Relaxed point defects in BiTa7O19 (P-6c2)

Each is one defect in a periodic cell, named by the atoms that it adds and removes. Nearby atoms may have rearranged, and its site needn't be the most stable one. Unless it was free, the lattice is the bulk crystal's, which may come from another functional.

One interstitial Ni atom (Bi6NiO114Ta42), loosely relaxed in r2SCAN:
163
Lattice="9.3392 5.392 0 0 10.784 0 0 0 20.0554" pbc="T T T"
Bi 3.106 5.336 0.006
Ni 3.903 11.867 1.028
O 1.658 3.825 1.138
O 5.179 4.905 1.144
O 2.481 7.476 1.133
O 8.766 7.453 1.128
O 4.756 9.122 1.14
O 2.33 10.546 1.054
O 5.433 12.957 1.128
O 7.783 14.597 1.145
O 8.355 10.237 1.161
O 0.011 10.771 2.608
O 3.109 5.385 2.679
O 6.214 10.787 2.661
O 1.535 1.777 3.107
O 3.842 3.102 3.143
Ta 1.977 3.726 3.138
Ta 5.118 5.248 3.14
O 7.025 5.818 3.086
O 0.764 5.879 3.085
Ta 2.25 7.178 3.14
O 4.692 7.171 3.117
Ta 8.498 7.186 3.13
O 6.998 8.487 3.071
O 0.799 8.58 3.053
Ta 5.129 9.112 3.143
Ta 8.224 10.66 3.113
Ta 5.32 12.572 3.143
O 7.818 12.592 3.05
Ta 8.194 14.535 3.114
Ta 1.972 10.587 3.191
O 3.123 8.965 3.289
O 3.857 11.202 3.289
O 9.335 8.99 3.352
O 6.208 14.365 3.353
O 2.059 4.077 5.019
O 4.789 5.155 5.022
O 8.7 6.947 5.01
O 2.461 6.984 5.017
O 5.193 9.398 5.023
O 1.65 10.527 5.039
O 7.91 10.549 5.003
O 5.606 12.339 5.036
O 8.303 14.816 5.005
O 0.001 3.582 6.683
O 3.106 8.982 6.692
O 6.229 14.379 6.696
O 1.583 1.794 6.944
O 3.883 3.122 6.944
Ta 1.996 3.74 6.889
Ta 5.108 5.246 6.898
O 0.765 5.846 6.946
O 6.997 5.851 6.941
Ta 2.229 7.191 6.909
Ta 8.467 7.186 6.894
Ta 5.1 9.12 6.908
Ta 8.22 10.632 6.883
Ta 2.012 10.652 6.929
Ta 5.371 12.581 6.887
O 7.784 12.574 6.949
Ta 8.217 14.521 6.89
O 4.689 7.185 6.964
O 0.75 8.491 6.97
O 6.996 8.511 6.957
O 3.889 11.239 6.952
O 3.109 5.391 7.357
O 0 10.777 7.354
O 6.226 10.772 7.363
O 1.623 3.848 8.886
O 5.19 4.863 8.892
O 8.756 7.446 8.887
O 2.521 7.453 8.894
O 4.731 9.237 8.898
O 2.08 10.26 8.897
O 8.308 10.255 8.886
O 5.641 12.838 8.901
O 7.844 14.634 8.889
Ta 0.002 3.59 10.022
Bi 3.116 5.374 10.027
Ta 3.113 8.975 10.038
Bi 6.239 10.784 10.015
Ta 6.228 14.368 10.021
Bi 9.333 16.17 10.035
O 0.586 2.056 11.163
O 4.604 3.849 11.163
O 1.037 4.86 11.163
O 7.261 4.868 11.163
O 3.702 7.452 11.165
O 1.495 9.24 11.17
O 7.728 9.241 11.164
O 4.146 10.261 11.16
O 6.818 12.848 11.171
O 3.115 5.39 12.695
O 0.002 10.78 12.699
O 6.232 10.785 12.696
O 2.344 3.129 13.107
Ta 7.343 5.244 13.149
O 5.465 5.867 13.102
O 1.548 7.188 13.101
O 7.769 7.186 13.106
O 5.455 8.524 13.099
Ta 4.234 10.634 13.139
O 2.351 11.254 13.101
O 8.581 11.259 13.1
O 4.654 12.578 13.104
O 8.573 13.911 13.104
Ta 0.872 1.796 13.153
Ta 4.235 3.726 13.153
Ta 1.121 5.242 13.155
Ta 3.983 7.188 13.158
Ta 1.122 9.12 13.167
Ta 7.348 9.12 13.157
Ta 7.102 12.58 13.16
O 0.005 3.592 13.367
O 6.229 3.595 13.365
O 3.116 8.988 13.375
O 0.65 1.552 15.034
O 4.16 4.053 15.033
O 7.674 5.149 15.031
O 1.428 5.171 15.038
O 3.749 6.953 15.033
O 7.29 9.451 15.03
O 4.572 10.542 15.016
O 6.874 12.372 15.05
O 1.032 9.422 15.053
O 0.026 3.593 16.694
O 6.217 3.61 16.723
O 3.114 8.963 16.685
Ta 0.873 1.791 16.912
Ta 4.222 3.721 16.91
Ta 7.369 5.245 16.904
Ta 1.114 5.256 16.917
Ta 4.03 7.185 16.906
O 7.813 7.186 16.944
O 5.481 8.527 16.928
Ta 1.125 9.112 16.936
Ta 7.374 9.139 16.92
Ta 4.235 10.615 16.879
Ta 7.073 12.588 16.935
O 2.355 3.106 16.968
O 5.499 5.892 16.957
O 1.485 7.191 17.001
O 2.358 11.239 16.965
O 8.552 11.236 16.986
O 4.67 12.572 16.971
O 8.548 13.932 17
O 3.113 5.401 17.332
O 0.016 10.776 17.404
O 6.225 10.784 17.381
O 4.18 10.139 18.835
O 0.633 2.028 18.928
O 4.574 3.912 18.9
O 1.049 4.845 18.906
O 7.251 4.94 18.924
O 3.717 7.44 18.896
O 1.519 9.242 18.945
O 7.766 9.183 18.885
O 6.752 12.892 18.929
Bi 0.086 0.1 20.026
Ta 6.243 3.677 20.017
Ta 3.14 8.923 20.044
Bi 6.028 10.82 20.042
Ta 9.311 9.011 20.051

One interstitial Ni atom (Bi6NiO114Ta42, charge +1, atomic moments summing to 1 μB), loosely relaxed in r2SCAN:
163
Lattice="9.3392 5.392 0 0 10.784 0 0 0 20.0554" pbc="T T T"
Ta 3.102 8.973 0.012
O 1.629 3.825 1.118
O 5.204 4.877 1.13
O 2.517 7.446 1.138
O 4.719 9.226 1.137
O 8.326 10.221 1.143
O 5.617 12.844 1.098
O 7.847 14.621 1.147
O 8.777 7.44 1.161
O 2.072 10.257 1.154
O 6.21 10.744 2.637
O 3.123 5.404 2.682
O 0.03 10.733 2.739
O 1.598 1.832 3.042
O 3.907 3.156 3.048
O 6.984 5.897 3.048
O 3.928 11.254 3.049
Ta 1.935 3.807 3.075
Ta 5.125 5.266 3.109
O 0.79 5.726 3.085
Ta 2.22 7.172 3.13
O 4.704 7.203 3.08
Ta 8.47 7.155 3.135
O 0.665 8.309 3.062
O 7.02 8.564 3.105
Ta 5.07 9.126 3.132
Ta 8.176 10.548 3.131
Ta 2.058 10.734 3.129
O 7.696 12.521 3.075
Ta 5.45 12.576 3.066
Ta 8.239 14.467 3.13
O 3.062 8.985 3.321
O 6.247 14.388 3.326
O 9.338 8.942 3.417
Ni 3.89 2.865 5.016
O 2.176 3.974 5.015
O 4.845 5.177 5.016
O 8.701 6.908 5.015
O 2.461 6.958 5.015
O 5.141 9.453 5.016
O 1.745 10.588 5.015
O 7.875 10.559 5.016
O 5.501 12.399 5.016
O 8.297 14.786 5.015
O 9.338 8.945 6.613
O 3.063 8.985 6.709
O 6.246 14.388 6.704
Ta 5.127 5.268 6.923
O 0.79 5.728 6.945
Ta 2.22 7.173 6.9
Ta 8.473 7.156 6.894
O 7.021 8.564 6.927
Ta 5.072 9.125 6.9
Ta 8.177 10.551 6.901
Ta 2.059 10.733 6.902
Ta 8.238 14.47 6.9
O 1.594 1.832 6.986
O 3.906 3.155 6.985
Ta 1.935 3.808 6.956
O 6.987 5.896 6.981
O 4.707 7.203 6.95
O 0.666 8.313 6.968
O 3.927 11.257 6.982
O 7.698 12.522 6.955
Ta 5.45 12.577 6.965
O 3.124 5.405 7.348
O 0.031 10.734 7.293
O 6.21 10.745 7.393
O 1.628 3.829 8.911
O 5.205 4.88 8.902
O 2.518 7.447 8.892
O 8.778 7.441 8.87
O 4.718 9.228 8.893
O 8.327 10.225 8.888
O 2.073 10.259 8.877
O 5.618 12.845 8.932
O 7.847 14.623 8.884
Ta 6.24 3.602 10.043
Ta 3.101 8.974 10.018
Ta 9.333 8.97 10.043
Bi 0.019 10.771 10.046
Bi 3.126 5.393 10.092
Bi 6.206 10.767 10.087
O 0.577 2.037 11.171
O 4.612 3.863 11.177
O 1.03 4.853 11.173
O 7.27 4.866 11.174
O 3.693 7.446 11.17
O 1.488 9.245 11.166
O 7.71 9.222 11.167
O 4.148 10.25 11.162
O 6.813 12.848 11.175
O 3.114 5.388 12.696
O 0.002 10.772 12.709
O 6.223 10.777 12.679
O 2.346 3.121 13.11
O 5.47 5.877 13.11
O 1.519 7.175 13.104
O 7.765 7.187 13.117
O 5.451 8.533 13.118
O 8.559 11.228 13.113
O 2.361 11.259 13.106
O 4.668 12.572 13.113
O 8.563 13.898 13.115
Ta 0.877 1.784 13.165
Ta 4.232 3.714 13.167
Ta 1.113 5.235 13.166
Ta 7.346 5.246 13.168
Ta 3.994 7.188 13.167
Ta 1.111 9.102 13.164
Ta 7.355 9.123 13.168
Ta 4.229 10.62 13.164
Ta 7.087 12.578 13.166
O 0.006 3.582 13.375
O 6.226 3.598 13.379
O 3.106 8.977 13.366
O 0.638 1.554 15.043
O 4.152 4.056 15.043
O 1.439 5.152 15.043
O 7.67 5.154 15.043
O 3.74 6.954 15.042
O 1.044 9.43 15.042
O 7.265 9.447 15.043
O 4.549 10.544 15.043
O 6.852 12.34 15.044
O 0.006 3.583 16.711
O 6.226 3.598 16.707
O 3.108 8.977 16.718
Ta 0.877 1.785 16.919
Ta 4.231 3.713 16.919
Ta 1.113 5.238 16.92
Ta 7.346 5.246 16.917
Ta 3.993 7.187 16.918
Ta 1.114 9.107 16.92
Ta 7.355 9.123 16.918
Ta 4.231 10.62 16.922
Ta 7.091 12.579 16.921
O 2.346 3.12 16.976
O 5.471 5.878 16.975
O 1.523 7.178 16.982
O 7.765 7.188 16.969
O 5.451 8.533 16.969
O 8.562 11.232 16.973
O 2.358 11.255 16.978
O 4.665 12.572 16.975
O 8.565 13.9 16.971
O 3.115 5.388 17.39
O 0.001 10.774 17.378
O 6.225 10.778 17.405
O 0.579 2.037 18.915
O 4.614 3.866 18.908
O 1.031 4.853 18.913
O 7.27 4.867 18.913
O 3.695 7.447 18.916
O 1.491 9.247 18.919
O 7.713 9.224 18.918
O 4.148 10.252 18.924
O 6.815 12.849 18.911
Ta 6.24 3.602 20.043
Bi 3.127 5.392 19.994
Ta 9.334 8.969 20.042
Bi 0.021 10.771 20.037
Bi 6.207 10.766 20.001

One interstitial Ni atom (Bi6NiO114Ta42, charge +3, atomic moments summing to 0.9 μB), loosely relaxed in r2SCAN:
163
Lattice="9.3392 5.392 0 0 10.784 0 0 0 20.0554" pbc="T T T"
Ta 3.1 8.968 0.021
O 1.65 3.789 1.104
O 5.203 4.889 1.149
O 2.525 7.447 1.148
O 4.728 9.206 1.149
O 5.527 12.88 1.11
O 7.841 14.608 1.146
O 8.798 7.442 1.182
O 8.351 10.197 1.162
O 2.089 10.27 1.158
O 6.223 10.721 2.637
O 3.126 5.403 2.696
O 0.054 10.722 2.755
O 1.611 1.849 3.044
Ta 1.889 3.838 3.009
Ta 5.528 12.547 2.992
Ta 5.148 5.274 3.065
O 0.794 5.697 3.079
O 7.001 5.887 3.087
Ta 8.489 7.146 3.145
Ta 2.215 7.175 3.131
O 0.64 8.263 3.058
O 7.038 8.559 3.114
Ta 5.073 9.112 3.14
Ta 8.176 10.521 3.135
Ta 2.093 10.76 3.125
O 3.962 11.27 3.055
O 7.663 12.505 3.089
Ta 8.249 14.479 3.126
O 3.903 3.162 3.167
O 4.73 7.189 3.156
O 3.063 8.982 3.317
O 6.254 14.383 3.274
O 0.009 3.546 3.491
Ni 3.935 3.15 5.016
O 2.258 3.918 5.015
O 4.773 4.968 5.015
O 8.73 6.877 5.015
O 2.447 6.951 5.015
O 5.147 9.49 5.016
O 1.797 10.618 5.015
O 7.849 10.577 5.016
O 5.298 12.641 5.016
O 8.28 14.763 5.015
O 0.009 3.549 6.538
O 3.065 8.983 6.713
O 6.253 14.383 6.756
O 3.902 3.163 6.864
O 7.004 5.886 6.942
Ta 8.493 7.147 6.885
Ta 2.216 7.177 6.899
O 4.731 7.188 6.873
O 7.039 8.558 6.918
Ta 5.075 9.11 6.892
Ta 8.177 10.524 6.898
Ta 2.093 10.76 6.905
O 7.665 12.507 6.942
Ta 8.249 14.481 6.905
O 1.605 1.851 6.984
Ta 1.889 3.839 7.022
Ta 5.15 5.275 6.966
O 0.794 5.7 6.951
O 0.642 8.267 6.971
O 3.958 11.276 6.977
Ta 5.526 12.549 7.04
O 3.127 5.404 7.333
O 0.055 10.723 7.278
O 6.222 10.723 7.39
O 8.799 7.443 8.849
O 1.649 3.791 8.925
O 5.205 4.892 8.882
O 2.527 7.448 8.882
O 4.727 9.208 8.88
O 8.352 10.201 8.869
O 2.089 10.272 8.873
O 5.529 12.882 8.921
O 7.841 14.611 8.885
Ta 3.099 8.969 10.009
Ta 6.256 3.619 10.075
Ta 9.316 8.959 10.058
Bi 6.189 10.718 10.15
Bi 0.039 10.771 10.059
Bi 3.119 5.416 10.158
O 0.568 2.026 11.168
O 4.616 3.887 11.174
O 1.021 4.853 11.162
O 7.262 4.888 11.168
O 3.689 7.445 11.172
O 1.495 9.25 11.16
O 7.683 9.206 11.152
O 4.161 10.236 11.158
O 6.804 12.852 11.151
O 3.106 5.39 12.682
O -0.001 10.771 12.705
O 6.221 10.778 12.653
O 2.344 3.121 13.106
O 5.465 5.878 13.118
O 1.509 7.174 13.1
O 7.758 7.19 13.126
O 5.447 8.537 13.127
O 8.548 11.224 13.105
O 2.363 11.261 13.102
O 4.674 12.574 13.105
O 8.555 13.896 13.099
Ta 0.879 1.783 13.168
Ta 4.228 3.715 13.171
Ta 1.103 5.239 13.169
Ta 7.343 5.252 13.176
Ta 3.994 7.191 13.175
Ta 1.105 9.098 13.165
Ta 7.351 9.12 13.177
Ta 4.223 10.622 13.17
Ta 7.081 12.581 13.167
O 0.001 3.581 13.361
O 6.223 3.601 13.373
O 3.102 8.979 13.369
O 0.637 1.555 15.043
O 4.146 4.058 15.043
O 1.427 5.15 15.043
O 7.676 5.149 15.043
O 3.721 6.944 15.042
O 1.033 9.425 15.042
O 7.259 9.462 15.043
O 4.559 10.554 15.043
O 6.859 12.342 15.044
O 0.001 3.582 16.725
O 6.223 3.601 16.714
O 3.103 8.979 16.715
Ta 0.878 1.783 16.916
Ta 4.228 3.714 16.914
Ta 1.104 5.241 16.917
Ta 7.342 5.252 16.91
Ta 3.993 7.19 16.91
Ta 1.108 9.102 16.919
Ta 7.35 9.119 16.908
Ta 4.224 10.622 16.916
Ta 7.084 12.582 16.92
O 2.344 3.12 16.981
O 5.466 5.88 16.967
O 1.513 7.177 16.986
O 7.759 7.19 16.96
O 5.447 8.538 16.96
O 8.551 11.228 16.981
O 2.361 11.257 16.982
O 4.671 12.573 16.982
O 8.557 13.898 16.987
O 3.107 5.39 17.404
O 6.222 10.779 17.432
O 9.338 16.164 17.382
O 0.569 2.026 18.917
O 4.618 3.888 18.911
O 1.021 4.853 18.924
O 7.262 4.889 18.919
O 3.691 7.446 18.913
O 7.685 9.207 18.933
O 1.498 9.252 18.925
O 4.161 10.237 18.928
O 6.805 12.853 18.935
Bi 3.12 5.415 19.928
Bi 6.189 10.716 19.939
Ta 6.257 3.618 20.011
Ta 9.317 8.959 20.028
Bi 0.041 10.771 20.023
